Relaxed surfaces of SrCu11 (I41/amd)

Miller indices refer to the conventional cell with roughly a = 10.1 Å, c = 6.6 Å. A slab's termination, or an adsorbate's site, needn't be the most stable one. Unless it was free, the lattice is the bulk crystal's, which may come from another functional.

A (100) slab (44 Cu and 4 Sr atoms), relaxed in RPBE with the first 28 atoms held:
48
Lattice="6.6865 0 0 0 10.3098 0 0 0 24.4237" pbc="T T F"
Cu 1.261 0.419 6.59
Cu 1.261 4.736 6.59
Cu 5.426 5.573 6.59
Cu 5.426 9.891 6.59
Cu 3.759 1.282 7.307
Cu 3.759 3.873 7.307
Cu 2.927 6.436 7.307
Cu 2.927 9.028 7.307
Cu 1.701 2.577 7.769
Cu 4.985 7.732 7.769
Cu 6.257 1.328 8.174
Cu 6.257 3.827 8.174
Cu 0.429 6.483 8.174
Cu 0.429 8.982 8.174
Cu 2.087 0.443 9.033
Cu 2.087 4.712 9.033
Cu 4.6 5.598 9.033
Cu 4.6 9.867 9.033
Cu 0 0 10.319
Cu 0.836 2.577 10.319
Sr 4.179 2.577 10.319
Cu 0 5.155 10.319
Sr 2.507 7.732 10.319
Cu 5.851 7.732 10.319
Cu 2.087 0.443 11.605
Cu 2.087 4.712 11.605
Cu 4.6 5.598 11.605
Cu 4.6 9.867 11.605
Cu 6.263 1.284 12.493
Cu 6.263 3.871 12.493
Cu 0.423 6.439 12.493
Cu 0.423 9.026 12.493
Cu 1.669 2.577 12.821
Cu 5.018 7.732 12.821
Cu 3.783 1.275 13.346
Cu 3.783 3.88 13.346
Cu 2.904 6.43 13.346
Cu 2.904 9.035 13.346
Cu 1.262 0.463 14.205
Cu 1.262 4.691 14.205
Cu 5.425 5.618 14.205
Cu 5.425 9.846 14.205
Cu 2.555 2.577 15.168
Cu 4.132 7.732 15.168
Cu 3.343 0 15.511
Sr 5.857 2.577 15.514
Cu 3.343 5.155 15.511
Sr 0.83 7.732 15.514

A (100) slab (44 Cu and 4 Sr atoms), relaxed in RPBE with the first 30 atoms held:
48
Lattice="6.6865 0 0 0 10.3098 0 0 0 24.4237" pbc="T T F"
Cu 3.343 0 6.415
Sr 5.869 2.577 6.423
Cu 3.343 5.155 6.415
Sr 0.817 7.732 6.423
Cu 2.583 2.577 6.726
Cu 4.104 7.732 6.726
Cu 1.252 0.449 7.721
Cu 1.252 4.706 7.721
Cu 5.434 5.604 7.721
Cu 5.434 9.861 7.721
Cu 3.789 1.276 8.578
Cu 3.789 3.879 8.578
Cu 2.898 6.431 8.578
Cu 2.898 9.034 8.578
Cu 1.672 2.577 9.027
Cu 5.015 7.732 9.027
Cu 6.271 1.291 9.471
Cu 6.271 3.864 9.471
Cu 0.415 6.446 9.471
Cu 0.415 9.018 9.471
Cu 2.087 0.443 10.319
Cu 2.087 4.712 10.319
Cu 4.6 5.598 10.319
Cu 4.6 9.867 10.319
Cu 0 0 11.605
Cu 0.836 2.577 11.605
Sr 4.179 2.577 11.605
Cu 0 5.155 11.605
Sr 2.507 7.732 11.605
Cu 5.851 7.732 11.605
Cu 2.089 0.447 12.885
Cu 2.089 4.708 12.885
Cu 4.597 5.602 12.885
Cu 4.597 9.863 12.885
Cu 6.256 1.327 13.748
Cu 6.256 3.828 13.748
Cu 0.43 6.482 13.748
Cu 0.43 8.982 13.748
Cu 1.701 2.577 14.153
Cu 4.986 7.732 14.153
Cu 3.76 1.281 14.613
Cu 3.76 3.873 14.613
Cu 2.927 6.436 14.613
Cu 2.927 9.028 14.613
Cu 1.261 0.419 15.33
Cu 1.261 4.736 15.33
Cu 5.426 5.574 15.33
Cu 5.426 9.891 15.33

A (100) slab with C added as an adsorbate (1 C, 44 Cu and 4 Sr atoms), relaxed in RPBE with the first 30 atoms held:
49
Lattice="6.6865 0 0 0 10.3098 0 0 0 24.4237" pbc="T T F"
Cu 3.343 0 6.415
Sr 5.869 2.577 6.423
Cu 3.343 5.155 6.415
Sr 0.817 7.732 6.423
Cu 2.583 2.577 6.726
Cu 4.104 7.732 6.726
Cu 1.252 0.449 7.721
Cu 1.252 4.706 7.721
Cu 5.434 5.604 7.721
Cu 5.434 9.861 7.721
Cu 3.789 1.276 8.578
Cu 3.789 3.879 8.578
Cu 2.898 6.431 8.578
Cu 2.898 9.034 8.578
Cu 1.672 2.577 9.027
Cu 5.015 7.732 9.027
Cu 6.271 1.291 9.471
Cu 6.271 3.864 9.471
Cu 0.415 6.446 9.471
Cu 0.415 9.018 9.471
Cu 2.087 0.443 10.319
Cu 2.087 4.712 10.319
Cu 4.6 5.598 10.319
Cu 4.6 9.867 10.319
Cu 0 0 11.605
Cu 0.836 2.577 11.605
Sr 4.179 2.577 11.605
Cu 0 5.155 11.605
Sr 2.507 7.732 11.605
Cu 5.851 7.732 11.605
Cu 2.104 0.47 12.863
Cu 2.104 4.685 12.863
Cu 4.626 5.601 12.892
Cu 4.626 9.864 12.892
Cu 6.263 1.334 13.746
Cu 6.263 3.82 13.746
Cu 0.409 6.437 13.806
Cu 0.409 9.027 13.806
Cu 1.712 2.577 14.116
Cu 4.994 7.732 14.193
C 1.692 7.732 14.394
Cu 3.772 1.306 14.608
Cu 3.772 3.849 14.608
Cu 2.984 6.364 14.681
Cu 2.984 9.101 14.681
Cu 1.283 0.503 15.352
Cu 1.283 4.652 15.352
Cu 5.399 5.525 15.359
Cu 5.399 9.94 15.359

A (100) slab with C added as an adsorbate (1 C, 44 Cu and 4 Sr atoms), relaxed in RPBE with the first 28 atoms held:
49
Lattice="6.6865 0 0 0 10.3098 0 0 0 24.4237" pbc="T T F"
Cu 1.261 0.419 6.59
Cu 1.261 4.736 6.59
Cu 5.426 5.573 6.59
Cu 5.426 9.891 6.59
Cu 3.759 1.282 7.307
Cu 3.759 3.873 7.307
Cu 2.927 6.436 7.307
Cu 2.927 9.028 7.307
Cu 1.701 2.577 7.769
Cu 4.985 7.732 7.769
Cu 6.257 1.328 8.174
Cu 6.257 3.827 8.174
Cu 0.429 6.483 8.174
Cu 0.429 8.982 8.174
Cu 2.087 0.443 9.033
Cu 2.087 4.712 9.033
Cu 4.6 5.598 9.033
Cu 4.6 9.867 9.033
Cu 0 0 10.319
Cu 0.836 2.577 10.319
Sr 4.179 2.577 10.319
Cu 0 5.155 10.319
Sr 2.507 7.732 10.319
Cu 5.851 7.732 10.319
Cu 2.087 0.443 11.605
Cu 2.087 4.712 11.605
Cu 4.6 5.598 11.605
Cu 4.6 9.867 11.605
Cu 0.396 9.001 12.444
Cu 6.245 1.305 12.457
Cu 6.264 3.874 12.502
Cu 0.411 6.441 12.488
Cu 1.68 2.583 12.831
Cu 5 7.714 12.815
Cu 3.791 1.313 13.34
Cu 2.891 6.437 13.341
Cu 2.889 9.036 13.318
Cu 3.788 3.9 13.374
Cu 1.167 0.393 14.153
Cu 1.262 4.731 14.202
Cu 5.447 5.616 14.223
Cu 5.329 9.816 14.151
Cu 2.538 2.681 15.242
Cu 4.13 7.737 15.163
Cu 3.348 5.215 15.507
Sr 0.823 7.835 15.539
Sr 5.972 2.452 15.6
Cu 3.285 10.249 15.575
C 1.768 1.058 15.845

A (100) slab with C added as an adsorbate (1 C, 44 Cu and 4 Sr atoms), relaxed in RPBE with the first 30 atoms held:
49
Lattice="6.6865 0 0 0 10.3098 0 0 0 24.4237" pbc="T T F"
Cu 3.343 0 6.415
Sr 5.869 2.577 6.423
Cu 3.343 5.155 6.415
Sr 0.817 7.732 6.423
Cu 2.583 2.577 6.726
Cu 4.104 7.732 6.726
Cu 1.252 0.449 7.721
Cu 1.252 4.706 7.721
Cu 5.434 5.604 7.721
Cu 5.434 9.861 7.721
Cu 3.789 1.276 8.578
Cu 3.789 3.879 8.578
Cu 2.898 6.431 8.578
Cu 2.898 9.034 8.578
Cu 1.672 2.577 9.027
Cu 5.015 7.732 9.027
Cu 6.271 1.291 9.471
Cu 6.271 3.864 9.471
Cu 0.415 6.446 9.471
Cu 0.415 9.018 9.471
Cu 2.087 0.443 10.319
Cu 2.087 4.712 10.319
Cu 4.6 5.598 10.319
Cu 4.6 9.867 10.319
Cu 0 0 11.605
Cu 0.836 2.577 11.605
Sr 4.179 2.577 11.605
Cu 0 5.155 11.605
Sr 2.507 7.732 11.605
Cu 5.851 7.732 11.605
Cu 4.593 9.887 12.849
Cu 2.136 0.485 12.852
Cu 2.018 4.646 12.907
Cu 4.602 5.636 12.885
Cu 6.445 1.298 13.671
Cu 0.376 6.501 13.701
Cu 0.339 8.988 13.748
Cu 6.182 3.744 13.893
Cu 4.923 7.758 14.161
Cu 1.852 2.526 14.409
Cu 2.811 6.573 14.56
Cu 4.319 1.862 14.74
Cu 3.675 4.202 14.705
Cu 2.883 9.101 14.668
C 2.746 0.755 14.762
Cu 1.227 4.793 15.322
Cu 5.265 9.972 15.287
Cu 5.482 5.666 15.387
Cu 1.025 0.294 15.529

A (210) slab with C added as an adsorbate (1 C, 88 Cu and 8 Sr atoms), relaxed in RPBE with the first 63 atoms held:
97
Lattice="6.6865 0 0 0 23.0534 0 0 0 24.6213" pbc="T T F"
Cu 0.011 2.575 6.57
Cu 2.666 9.484 6.924
Cu 0.677 21.024 6.964
Cu 4.639 1.358 7.494
Sr 4.229 4.633 7.479
Cu 2.115 7.119 7.532
Cu 0.296 8.958 7.506
Cu 5.45 12.849 7.5
Sr 5.785 16.191 7.492
Cu 1.236 18.658 7.535
Cu 4.936 10.362 7.582
Cu 3.048 20.518 7.556
Cu 5.106 21.893 7.636
Cu 0.407 0.33 7.788
Cu 4.518 7.957 7.829
Cu 2.947 11.834 7.754
Cu 2.095 2.171 7.884
Cu 0.903 4.546 7.909
Cu 1.27 13.713 7.854
Cu 2.373 16.145 7.935
Cu 5.519 19.49 7.858
Cu 0.477 11.309 8.42
Cu 2.923 22.871 8.503
Cu 6.612 6.818 8.636
Cu 3.422 18.356 8.638
Cu 3.705 14.058 8.804
Cu 6.265 2.523 8.983
Cu 5.42 0.177 9.731
Cu 2.052 5.891 9.711
Cu 4.603 11.736 9.66
Cu 6.237 13.71 9.711
Cu 1.267 17.47 9.738
Cu 3.749 2.118 9.772
Sr 2.486 9.238 9.905
Cu 5.849 9.243 9.852
Sr 0.857 20.772 9.946
Cu 4.186 20.765 9.921
Cu 4.549 6.683 10.027
Cu 1.693 14.946 10.014
Cu 1.648 3.409 10.078
Cu 6.227 4.801 10.141
Cu 2.088 12.485 10.085
Cu 3.821 16.297 10.091
Cu 5.464 18.228 10.072
Cu 1.261 0.947 10.162
Cu 3.735 4.414 10.928
Cu 6.312 15.953 10.931
Cu 6.684 11.547 11.016
Cu 3.34 23.033 11.105
Cu 0.391 7.113 11.193
Cu 2.969 18.627 11.19
Cu 2.884 6.726 11.98
Cu 4.991 8.118 12.043
Cu 4.605 10.579 11.959
Cu 2.12 16.352 12.049
Cu 0.478 18.283 12.03
Cu 5.431 22.095 12.036
Cu 1.206 4.843 12.095
Cu 5.036 19.634 12.107
Sr 5.829 2.289 12.216
Cu 0.843 13.815 12.201
Sr 4.2 13.808 12.176
Cu 2.506 2.284 12.269
Cu 5.401 5.633 12.402
Cu 0.427 9.393 12.352
Cu 2.089 11.335 12.402
Cu 4.595 17.12 12.364
Cu 2.894 20.868 12.409
Cu 1.258 22.844 12.455
Cu 2.957 9.005 13.151
Cu 0.357 20.52 13.315
Cu 3.272 4.701 13.478
Cu 0.034 16.218 13.467
Cu 6.355 11.63 13.586
Cu 3.814 0.219 13.692
Cu 4.271 6.955 14.217
Cu 5.461 9.288 14.238
Cu 5.689 18.432 14.182
Cu 1.18 3.568 14.293
Cu 2.096 15.154 14.289
Cu 4.607 20.873 14.26
Cu 3.808 11.24 14.427
Cu 6.286 22.751 14.362
Cu 1.591 1.163 14.534
Cu 1.773 12.71 14.494
Cu 3.644 2.565 14.617
Cu 5.459 4.41 14.587
Cu 1.375 10.156 14.64
Cu 6.367 14.048 14.606
Cu 4.52 16.024 14.592
Cu 2.101 21.731 14.622
Sr 0.911 6.876 14.651
Sr 2.406 18.402 14.65
C 5.186 12.542 14.784
Cu 6.016 2.047 15.202
Cu 3.86 13.761 15.321
Cu 3.385 8.926 15.564

A (210) slab with C added as an adsorbate (1 C, 88 Cu and 8 Sr atoms), relaxed in RPBE with the first 63 atoms held:
97
Lattice="6.6865 0 0 0 23.0534 0 0 0 24.6213" pbc="T T F"
Cu 0.011 2.575 6.57
Cu 2.666 9.484 6.924
Cu 0.677 21.024 6.964
Cu 4.639 1.358 7.494
Sr 4.229 4.633 7.479
Cu 2.115 7.119 7.532
Cu 0.296 8.958 7.506
Cu 5.45 12.849 7.5
Sr 5.785 16.191 7.492
Cu 1.236 18.658 7.535
Cu 4.936 10.362 7.582
Cu 3.048 20.518 7.556
Cu 5.106 21.893 7.636
Cu 0.407 0.33 7.788
Cu 4.518 7.957 7.829
Cu 2.947 11.834 7.754
Cu 2.095 2.171 7.884
Cu 0.903 4.546 7.909
Cu 1.27 13.713 7.854
Cu 2.373 16.145 7.935
Cu 5.519 19.49 7.858
Cu 0.477 11.309 8.42
Cu 2.923 22.871 8.503
Cu 6.612 6.818 8.636
Cu 3.422 18.356 8.638
Cu 3.705 14.058 8.804
Cu 6.265 2.523 8.983
Cu 5.42 0.177 9.731
Cu 2.052 5.891 9.711
Cu 4.603 11.736 9.66
Cu 6.237 13.71 9.711
Cu 1.267 17.47 9.738
Cu 3.749 2.118 9.772
Sr 2.486 9.238 9.905
Cu 5.849 9.243 9.852
Sr 0.857 20.772 9.946
Cu 4.186 20.765 9.921
Cu 4.549 6.683 10.027
Cu 1.693 14.946 10.014
Cu 1.648 3.409 10.078
Cu 6.227 4.801 10.141
Cu 2.088 12.485 10.085
Cu 3.821 16.297 10.091
Cu 5.464 18.228 10.072
Cu 1.261 0.947 10.162
Cu 3.735 4.414 10.928
Cu 6.312 15.953 10.931
Cu 6.684 11.547 11.016
Cu 3.34 23.033 11.105
Cu 0.391 7.113 11.193
Cu 2.969 18.627 11.19
Cu 2.884 6.726 11.98
Cu 4.991 8.118 12.043
Cu 4.605 10.579 11.959
Cu 2.12 16.352 12.049
Cu 0.478 18.283 12.03
Cu 5.431 22.095 12.036
Cu 1.206 4.843 12.095
Cu 5.036 19.634 12.107
Sr 5.829 2.289 12.216
Cu 0.843 13.815 12.201
Sr 4.2 13.808 12.176
Cu 2.506 2.284 12.269
Cu 0.382 9.424 12.341
Cu 5.398 5.629 12.39
Cu 2.047 11.395 12.383
Cu 4.604 17.109 12.374
Cu 2.917 20.864 12.394
Cu 1.262 22.816 12.437
Cu 2.856 9.085 13.114
Cu 0.401 20.461 13.27
Cu 0.076 16.224 13.475
Cu 3.306 4.706 13.62
Cu 6.253 11.777 13.587
Cu 3.886 0.143 13.746
Cu 5.396 9.471 14.231
Cu 5.707 18.411 14.185
Cu 1.256 3.443 14.299
C 4.916 5.633 14.285
Cu 4.08 7.284 14.293
Cu 3.732 11.287 14.296
Cu 2.17 15.11 14.262
Cu 4.616 20.793 14.273
Cu 6.364 22.558 14.367
Cu 1.627 1.049 14.545
Cu 1.738 12.716 14.505
Cu 3.662 2.447 14.635
Cu 1.214 10.217 14.611
Cu 6.374 14.091 14.589
Cu 4.576 15.947 14.587
Sr 2.432 18.362 14.649
Cu 2.137 21.655 14.617
Sr 0.725 6.86 14.652
Cu 5.608 4.035 14.879
Cu 6.011 1.724 15.237
Cu 3.997 13.602 15.182
Cu 3.252 9.18 15.586

A (210) slab with C added as an adsorbate (1 C, 88 Cu and 8 Sr atoms), relaxed in RPBE with the first 63 atoms held:
97
Lattice="6.6865 0 0 0 23.0534 0 0 0 24.6213" pbc="T T F"
Cu 0.011 2.575 6.57
Cu 2.666 9.484 6.924
Cu 0.677 21.024 6.964
Cu 4.639 1.358 7.494
Sr 4.229 4.633 7.479
Cu 2.115 7.119 7.532
Cu 0.296 8.958 7.506
Cu 5.45 12.849 7.5
Sr 5.785 16.191 7.492
Cu 1.236 18.658 7.535
Cu 4.936 10.362 7.582
Cu 3.048 20.518 7.556
Cu 5.106 21.893 7.636
Cu 0.407 0.33 7.788
Cu 4.518 7.957 7.829
Cu 2.947 11.834 7.754
Cu 2.095 2.171 7.884
Cu 0.903 4.546 7.909
Cu 1.27 13.713 7.854
Cu 2.373 16.145 7.935
Cu 5.519 19.49 7.858
Cu 0.477 11.309 8.42
Cu 2.923 22.871 8.503
Cu 6.612 6.818 8.636
Cu 3.422 18.356 8.638
Cu 3.705 14.058 8.804
Cu 6.265 2.523 8.983
Cu 5.42 0.177 9.731
Cu 2.052 5.891 9.711
Cu 4.603 11.736 9.66
Cu 6.237 13.71 9.711
Cu 1.267 17.47 9.738
Cu 3.749 2.118 9.772
Sr 2.486 9.238 9.905
Cu 5.849 9.243 9.852
Sr 0.857 20.772 9.946
Cu 4.186 20.765 9.921
Cu 4.549 6.683 10.027
Cu 1.693 14.946 10.014
Cu 1.648 3.409 10.078
Cu 6.227 4.801 10.141
Cu 2.088 12.485 10.085
Cu 3.821 16.297 10.091
Cu 5.464 18.228 10.072
Cu 1.261 0.947 10.162
Cu 3.735 4.414 10.928
Cu 6.312 15.953 10.931
Cu 6.684 11.547 11.016
Cu 3.34 23.033 11.105
Cu 0.391 7.113 11.193
Cu 2.969 18.627 11.19
Cu 2.884 6.726 11.98
Cu 4.991 8.118 12.043
Cu 4.605 10.579 11.959
Cu 2.12 16.352 12.049
Cu 0.478 18.283 12.03
Cu 5.431 22.095 12.036
Cu 1.206 4.843 12.095
Cu 5.036 19.634 12.107
Sr 5.829 2.289 12.216
Cu 0.843 13.815 12.201
Sr 4.2 13.808 12.176
Cu 2.506 2.284 12.269
Cu 0.406 9.405 12.347
Cu 5.393 5.64 12.389
Cu 2.075 11.346 12.387
Cu 4.605 17.1 12.377
Cu 2.944 20.875 12.41
Cu 1.207 22.845 12.422
Cu 2.922 8.999 13.133
Cu 3.58 0.215 13.545
Cu 3.276 4.657 13.47
Cu 0.081 16.187 13.465
Cu 0.376 20.563 13.459
Cu 6.27 11.7 13.614
Cu 4.249 6.961 14.208
Cu 5.436 9.347 14.228
Cu 5.742 18.388 14.169
Cu 1.21 3.538 14.294
Cu 3.751 11.187 14.333
Cu 2.178 15.073 14.257
Cu 4.685 20.758 14.31
C 0.784 22.292 14.314
Cu 1.765 12.671 14.487
Cu 1.43 1.076 14.637
Cu 3.626 2.468 14.629
Cu 5.454 4.49 14.579
Sr 0.899 6.891 14.642
Cu 1.298 10.161 14.629
Cu 6.392 14.041 14.578
Cu 4.59 15.906 14.581
Sr 2.453 18.336 14.646
Cu 5.742 23.004 14.604
Cu 2.43 21.524 14.825
Cu 4.017 13.545 15.16
Cu 6.023 2.279 15.372
Cu 3.356 8.939 15.547

A (210) slab (88 Cu and 8 Sr atoms), relaxed in RPBE with the first 63 atoms held:
96
Lattice="6.6865 0 0 0 23.0534 0 0 0 24.6213" pbc="T T F"
Cu 0.011 2.575 6.57
Cu 2.666 9.484 6.924
Cu 0.677 21.024 6.964
Cu 4.639 1.358 7.494
Sr 4.229 4.633 7.479
Cu 2.115 7.119 7.532
Cu 0.296 8.958 7.506
Cu 5.45 12.849 7.5
Sr 5.785 16.191 7.492
Cu 1.236 18.658 7.535
Cu 4.936 10.362 7.582
Cu 3.048 20.518 7.556
Cu 5.106 21.893 7.636
Cu 0.407 0.33 7.788
Cu 4.518 7.957 7.829
Cu 2.947 11.834 7.754
Cu 2.095 2.171 7.884
Cu 0.903 4.546 7.909
Cu 1.27 13.713 7.854
Cu 2.373 16.145 7.935
Cu 5.519 19.49 7.858
Cu 0.477 11.309 8.42
Cu 2.923 22.871 8.503
Cu 6.612 6.818 8.636
Cu 3.422 18.356 8.638
Cu 3.705 14.058 8.804
Cu 6.265 2.523 8.983
Cu 5.42 0.177 9.731
Cu 2.052 5.891 9.711
Cu 4.603 11.736 9.66
Cu 6.237 13.71 9.711
Cu 1.267 17.47 9.738
Cu 3.749 2.118 9.772
Sr 2.486 9.238 9.905
Cu 5.849 9.243 9.852
Sr 0.857 20.772 9.946
Cu 4.186 20.765 9.921
Cu 4.549 6.683 10.027
Cu 1.693 14.946 10.014
Cu 1.648 3.409 10.078
Cu 6.227 4.801 10.141
Cu 2.088 12.485 10.085
Cu 3.821 16.297 10.091
Cu 5.464 18.228 10.072
Cu 1.261 0.947 10.162
Cu 3.735 4.414 10.928
Cu 6.312 15.953 10.931
Cu 6.684 11.547 11.016
Cu 3.34 23.033 11.105
Cu 0.391 7.113 11.193
Cu 2.969 18.627 11.19
Cu 2.884 6.726 11.98
Cu 4.991 8.118 12.043
Cu 4.605 10.579 11.959
Cu 2.12 16.352 12.049
Cu 0.478 18.283 12.03
Cu 5.431 22.095 12.036
Cu 1.206 4.843 12.095
Cu 5.036 19.634 12.107
Sr 5.829 2.289 12.216
Cu 0.843 13.815 12.201
Sr 4.2 13.808 12.176
Cu 2.506 2.284 12.269
Cu 5.394 5.64 12.406
Cu 0.404 9.407 12.351
Cu 2.075 11.348 12.388
Cu 4.61 17.114 12.38
Cu 2.894 20.869 12.41
Cu 1.261 22.847 12.459
Cu 2.92 9.004 13.135
Cu 0.364 20.524 13.311
Cu 3.268 4.707 13.483
Cu 0.08 16.226 13.484
Cu 6.266 11.708 13.616
Cu 3.818 0.223 13.697
Cu 4.244 6.98 14.21
Cu 5.432 9.354 14.229
Cu 5.716 18.435 14.183
Cu 1.177 3.574 14.296
Cu 3.748 11.196 14.335
Cu 2.174 15.092 14.264
Cu 4.612 20.872 14.26
Cu 6.288 22.752 14.366
Cu 1.591 1.167 14.537
Cu 1.762 12.685 14.481
Cu 3.642 2.57 14.617
Cu 5.458 4.41 14.585
Sr 0.879 6.891 14.643
Cu 1.296 10.169 14.629
Cu 6.389 14.061 14.565
Cu 4.579 15.92 14.584
Sr 2.444 18.388 14.628
Cu 2.105 21.734 14.622
Cu 6.012 2.046 15.204
Cu 4.017 13.555 15.158
Cu 3.349 8.948 15.551
